Relaxed surfaces of Ti2NbBi (P4/mmm)

Miller indices refer to the conventional cell with roughly a = 3.5 Å, c = 6.1 Å. A slab's termination, or an adsorbate's site, needn't be the most stable one. Unless it was free, the lattice is the bulk crystal's, which may come from another functional.

A (001) slab (6 Bi, 6 Nb and 12 Ti atoms), relaxed in r2SCAN:
24
Lattice="4.9832 0 0 0 4.9832 0 0 0 33.0816" pbc="T T F"
Bi 2.492 0 7.409
Ti 0 0 8.9
Ti 2.492 2.492 8.9
Nb 0 2.492 10.41
Nb 2.492 0 10.456
Ti 0 0 11.821
Ti 2.492 2.492 11.821
Bi 2.492 0 13.479
Bi 0 2.492 13.47
Ti 0 0 15.123
Ti 2.492 2.492 15.123
Nb 2.492 0 16.544
Nb 0 2.492 16.538
Ti 0 0 17.959
Ti 2.492 2.492 17.959
Bi 2.492 0 19.611
Bi 0 2.492 19.603
Ti 0 0 21.26
Ti 2.492 2.492 21.26
Nb 0 2.492 22.625
Nb 2.492 0 22.671
Ti 0 0 24.182
Ti 2.492 2.492 24.182
Bi 0 2.492 25.673

A (001) slab (3 Bi, 3 Nb and 6 Ti atoms), relaxed in r2SCAN with the first 6 atoms held:
12
Lattice="3.5237 0 0 0 3.5237 0 0 0 31.4557" pbc="T T F"
Bi 1.762 1.762 11.865
Ti 0 0 13.491
Nb 1.762 1.762 14.915
Ti 0 0 16.339
Bi 1.762 1.762 17.965
Ti 0 0 19.591
Ti 0 0 7.416
Nb 1.762 1.762 8.778
Ti 0 0 10.22
Nb 1.762 1.762 21.015
Ti 0 0 22.446
Bi 1.762 1.762 24.122
